Relaxed structures from a DFT study of the aqueous cleavage of the Si-Si bond of Si(SiH3)(SnH3)(OH)-SiH3 (a cluster model of SiGeSn) by F⁻; 3 further explicit waters

They can include metastable forms and fragments. Learned potentials proposed many of the starting structures.

The reactants' complex (1 F, 16 H, 4 O, 3 Si and 1 Sn atoms, charge -1, singlet), relaxed in B3LYP-D4 in a continuum of water:
25
pbc="F F F"
O -0.947 -1.088 0.463
Si -0.931 0.574 0.413
Si -1.6 1.35 2.525
Sn 1.445 1.509 -0.07
Si -2.385 1.423 -1.23
F 0.26 -2.276 -1.367
O 2.502 -2.432 -0.04
O 0.694 -0.687 -3.398
O 0.892 -2.243 2.291
H -0.493 -1.584 -0.306
H -0.644 0.925 3.582
H -1.649 2.836 2.501
H -2.951 0.841 2.888
H 1.611 3.119 0.516
H 1.806 1.568 -1.755
H 2.683 0.569 0.668
H -2.013 0.934 -2.584
H -3.799 1.033 -0.97
H -2.303 2.91 -1.23
H 1.675 -2.373 -0.593
H 2.876 -1.537 -0.064
H 0.526 -1.287 -2.623
H 1.042 0.126 -2.999
H 0.143 -1.844 1.802
H 1.558 -2.368 1.58

The products' complex (1 F, 16 H, 4 O, 3 Si and 1 Sn atoms, charge -1, singlet), relaxed in B3LYP-D4 in a continuum of water:
25
pbc="F F F"
O -0.025 0.838 1.604
Si 1.171 -0.205 1.588
Si 2.888 0.331 0.053
Sn 0.381 -2.676 1.272
Si -0.466 -0.478 -2.554
F 1.946 -0.232 3.054
O -2.757 1.81 -0.865
O -2.53 0.04 1.309
O -0.169 2.728 -0.232
H -0.478 -0.625 -1.083
H 3.401 1.716 0.25
H 2.386 0.226 -1.344
H 4.036 -0.609 0.189
H 0.791 -3.715 2.589
H 1.064 -3.413 -0.132
H -1.328 -2.814 1.076
H -1.809 -0.798 -3.096
H 0.527 -1.418 -3.131
H -0.097 0.91 -2.921
H -2.787 1.133 -0.153
H -1.871 2.217 -0.736
H -2.474 -0.902 1.09
H -1.574 0.317 1.454
H -0.149 3.581 0.226
H -0.077 2.038 0.493

An intermediate (1 F, 16 H, 4 O, 3 Si and 1 Sn atoms, charge -1, singlet), relaxed in B3LYP-D4 in a continuum of water:
25
pbc="F F F"
O -2.237 0.626 -1.019
Si -0.927 0.624 0.044
Si -0.35 -1.33 1.199
Sn -2.991 0.974 2.046
Si -0.025 2.635 0.832
F 0.223 0.414 -1.299
O 0.346 -2.04 -2.723
O 2.934 0.068 -0.853
O 2.989 -2.499 -1.866
H -1.98 0.531 -1.95
H -0.082 -0.966 2.618
H -1.479 -2.301 1.188
H 0.852 -2.051 0.684
H -2.717 1.248 3.766
H -4.178 -0.322 2.179
H -4.106 2.306 1.745
H -1.003 3.749 0.694
H 0.276 2.474 2.282
H 1.234 3.072 0.158
H 0.223 -1.17 -2.302
H 1.265 -2.285 -2.476
H 1.982 0.257 -0.986
H 3.057 0.096 0.108
H 3.062 -1.592 -1.481
H 3.633 -2.516 -2.59

An intermediate (1 F, 16 H, 4 O, 3 Si and 1 Sn atoms, charge -1, singlet), relaxed in B3LYP-D4 in a continuum of water:
25
pbc="F F F"
O -0.69 0.156 1.006
Si -1.633 0.14 -0.338
Si -0.902 1.676 -1.972
Sn -1.908 -2.3 -1.157
Si 0.893 2.925 1.276
F -3.137 0.643 0.106
O 2.653 0.237 -0.261
O 0.243 -2.12 2.199
O 1.896 -2.436 0.021
H -0.098 1.008 1.133
H 0.505 1.389 -2.347
H -1.019 3.086 -1.517
H -1.754 1.504 -3.181
H -0.451 -2.858 -1.878
H -3.146 -2.414 -2.342
H -2.3 -3.363 0.133
H 1.741 3.596 0.208
H 1.739 3.272 2.491
H -0.172 3.999 1.424
H -0.116 -1.265 1.859
H 2.346 -0.694 -0.159
H 0.736 -1.887 3
H 1.965 0.779 0.172
H 1.291 -2.67 -0.701
H 1.319 -2.403 0.824

A reactant or product on its own (10 H, 1 O, 3 Si and 1 Sn atoms, singlet), relaxed in B3LYP-D4 in a continuum of water:
15
pbc="F F F"
O 1.414 1.613 0.447
Si 0.271 0.422 0.126
Si -1.007 0.221 2.083
Si -1.113 1.021 -1.68
Sn 1.419 -1.844 -0.406
H 2.071 1.806 -0.241
H -0.157 -0.187 3.232
H -1.68 1.503 2.425
H -2.046 -0.82 1.862
H -1.848 2.286 -1.41
H -2.104 -0.064 -1.911
H -0.313 1.202 -2.921
H 0.26 -3.073 -0.717
H 2.404 -2.367 0.903
H 2.428 -1.717 -1.792
